Relaxed structures from a DFT study of the aqueous cleavage of the Si-N bond of Si(OH)2-NH in the ring Si(OH)2NH(SiH2NH) (a cluster model of silicon nitride) by HF; 3 further explicit waters

They can include metastable forms and fragments. Learned potentials proposed many of the starting structures.

The reactants' complex (1 F, 13 H, 2 N, 5 O and 2 Si atoms, singlet), relaxed in B3LYP-D4 in a continuum of water:
23
pbc="F F F"
O -1.041 -0.382 -1.17
Si -0.225 -1.338 -0.173
O 1.241 -1.763 -0.695
N -1.139 -2.568 0.583
Si -1.126 -1.944 2.186
N -0.105 -0.575 1.515
F 0.191 1.29 -2.53
O 2.313 -0.193 -2.527
O -1.063 2.036 1.515
O 0.289 3.062 -0.621
H -0.558 0.306 -1.759
H 1.705 -1.198 -1.388
H -1.593 -3.39 0.193
H -0.368 -2.7 3.2
H -2.398 -1.422 2.717
H 0.846 -0.512 1.901
H -0.515 0.398 1.573
H 3.069 0.31 -2.189
H 1.562 0.464 -2.592
H -0.594 2.429 0.731
H -2.006 2.086 1.295
H 1.221 3.202 -0.396
H 0.295 2.402 -1.368

The products' complex (1 F, 13 H, 2 N, 5 O and 2 Si atoms, singlet), relaxed in B3LYP-D4 in a continuum of water:
23
pbc="F F F"
O 1.716 1.288 -1.746
Si 1.382 -0.034 -0.868
O -0.043 -0.671 -1.331
N 1.407 0.197 0.82
Si 0.166 0.066 2.017
N -0.209 -1.607 2.339
F 2.576 -1.051 -1.266
O -0.839 -2.84 -0.08
O -0.178 3.174 -1.558
O -2.09 1.204 -1.622
H 1.078 2.052 -1.67
H -1.446 0.462 -1.566
H 2.294 0.553 1.187
H 0.677 0.799 3.202
H -1.11 0.662 1.56
H 0.551 -2.161 2.742
H -1.046 -1.762 2.907
H -0.244 -3.592 -0.221
H -2.502 1.115 -2.495
H -0.21 3.613 -0.693
H -0.957 2.563 -1.568
H -0.616 -2.493 0.833
H -0.358 -1.537 -0.924

An intermediate (1 F, 13 H, 2 N, 5 O and 2 Si atoms, singlet), relaxed in B3LYP-D4 in a continuum of water:
23
pbc="F F F"
O 2.436 1.874 -0.799
Si 0.91 1.486 -0.259
O -0.026 0.605 -1.306
N 0.543 1.49 1.434
Si 1.228 0.065 2.081
N 1.85 -0.367 0.48
F 0.185 2.944 -0.631
O -2.338 -1.965 0.255
O 0.014 -2.118 -1.112
O -2.695 0.624 -0.602
H 2.503 2.758 -1.191
H -1.772 0.707 -0.944
H 0.014 2.229 1.889
H 2.316 0.256 3.068
H 0.273 -0.949 2.583
H 2.866 -0.362 0.358
H 1.484 -1.224 0.052
H -0.861 -2.188 -0.65
H -2.586 -1.056 -0.046
H -0.077 -2.624 -1.933
H 0.065 -0.379 -1.318
H -3.067 -2.537 -0.031
H -3.264 0.731 -1.379

An intermediate (1 F, 13 H, 2 N, 5 O and 2 Si atoms, singlet), relaxed in B3LYP-D4 in a continuum of water:
23
pbc="F F F"
O 0.013 -0.824 -1.441
Si 0.834 -0.572 -0.007
O 1.267 -1.957 0.812
N 1.715 0.912 0.204
Si 3.137 0.74 -0.726
N 2.618 -0.899 -1.178
F -2.402 -1.605 1.375
O -0.521 -0.186 1.006
O -4.118 0.41 0.565
O -1.915 2.067 0.546
H -0.946 -0.707 -1.372
H 0.736 -2.142 1.601
H 1.405 1.682 0.79
H 4.415 0.729 0.022
H 3.263 1.613 -1.915
H 3.187 -1.675 -0.829
H 2.431 -1.076 -2.168
H -1.551 -1.013 1.22
H -0.945 0.7 0.843
H -4.489 0.199 -0.306
H -3.618 -0.392 0.829
H -1.748 2.424 -0.34
H -2.769 1.574 0.469
